Relaxed structures: CaFI on CdI2

In the stack, the two sheets are strained by up to about 3% to share a cell.

The stack (Ca24Cd12F24I48), relaxed in r2SCAN+rVV10:
108
Lattice="12.6813 0 0 -4.6448 14.9357 0 0 0 27.1652" pbc="T T F"
I 2.077 1.242 7.003
I 6.309 1.241 7.008
I 10.531 1.242 7.007
I -0.144 4.981 7
I 4.089 4.979 7.006
I 8.312 4.978 7.005
I -2.359 8.715 7.006
I 1.872 8.714 7.011
I 6.097 8.712 7.011
I -0.346 12.445 7.01
I 3.882 12.444 7.012
I 8.106 12.446 7.01
Cd 4.228 0.001 8.724
Cd 8.455 -0.001 8.729
Cd 2.011 3.735 8.713
Cd 6.238 3.735 8.725
Cd 10.462 3.735 8.72
Cd -0.209 7.466 8.72
Cd 4.021 7.468 8.732
Cd 8.243 7.469 8.724
Cd -2.428 11.198 8.728
Cd 1.801 11.203 8.732
Cd 6.028 11.2 8.729
Cd 8.035 14.933 8.727
I -0.064 2.5 10.417
I 4.169 2.475 10.43
I 8.388 2.495 10.448
I 1.931 6.208 10.428
I 10.377 6.233 10.429
I -0.284 9.952 10.449
I -2.482 13.696 10.441
I 6.159 6.22 10.454
I 3.947 9.952 10.466
I 8.167 9.964 10.458
I 1.744 13.684 10.457
I 5.966 13.7 10.46
I 8.569 0.783 14.313
I 3.559 3.294 14.337
I 7.412 4.525 14.306
I -1.417 5.763 14.338
I 2.416 7.029 14.342
I 6.251 8.263 14.307
I -2.587 9.5 14.309
I 1.254 10.756 14.314
I 5.085 11.99 14.313
I -3.766 13.232 14.325
I 0.076 14.489 14.309
I -0.275 2.027 14.354
Ca 2.23 0.791 15.983
Ca 6.071 2.036 15.979
Ca 9.908 3.281 15.982
Ca 1.069 4.528 15.987
Ca 4.911 5.773 15.981
Ca 8.747 7.018 15.978
Ca -0.092 8.263 15.981
Ca 3.75 9.507 15.979
Ca 7.586 10.75 15.978
Ca -1.253 11.995 15.978
Ca 2.588 13.238 15.977
Ca 6.424 14.481 15.981
F 0.311 0.168 17.246
F 4.152 1.415 17.241
F 7.988 2.66 17.239
F -0.852 3.904 17.247
F 2.99 5.15 17.246
F 6.827 6.394 17.239
F -2.013 7.639 17.243
F 1.828 8.885 17.244
F 5.666 10.127 17.242
F -3.173 11.37 17.242
F 0.667 12.618 17.24
F 4.504 13.861 17.242
F 6.65 0.17 17.255
F 10.489 1.415 17.258
F 1.648 2.659 17.259
F 5.491 3.904 17.255
F 9.329 5.15 17.255
F 0.486 6.394 17.258
F 4.331 7.639 17.257
F 8.17 8.883 17.253
F -0.675 10.128 17.254
F 3.167 11.372 17.257
F 7.007 12.617 17.257
F -1.836 13.861 17.254
Ca 8.571 0.793 18.519
Ca -0.27 2.037 18.517
Ca 3.569 3.282 18.518
Ca 7.409 4.527 18.52
Ca -1.431 5.771 18.518
Ca 2.408 7.017 18.518
Ca 6.248 8.261 18.519
Ca -2.593 9.505 18.519
Ca 1.247 10.751 18.519
Ca 5.087 11.995 18.519
Ca -3.754 13.238 18.518
Ca 0.086 14.484 18.519
I 2.23 0.792 20.175
I 6.07 2.037 20.176
I 9.91 3.281 20.175
I 1.069 4.526 20.176
I 4.909 5.771 20.176
I 8.749 7.014 20.175
I -0.092 8.26 20.175
I 3.748 9.505 20.176
I 7.588 10.748 20.175
I -1.253 11.994 20.175
I 2.586 13.239 20.176
I 6.427 14.482 20.175
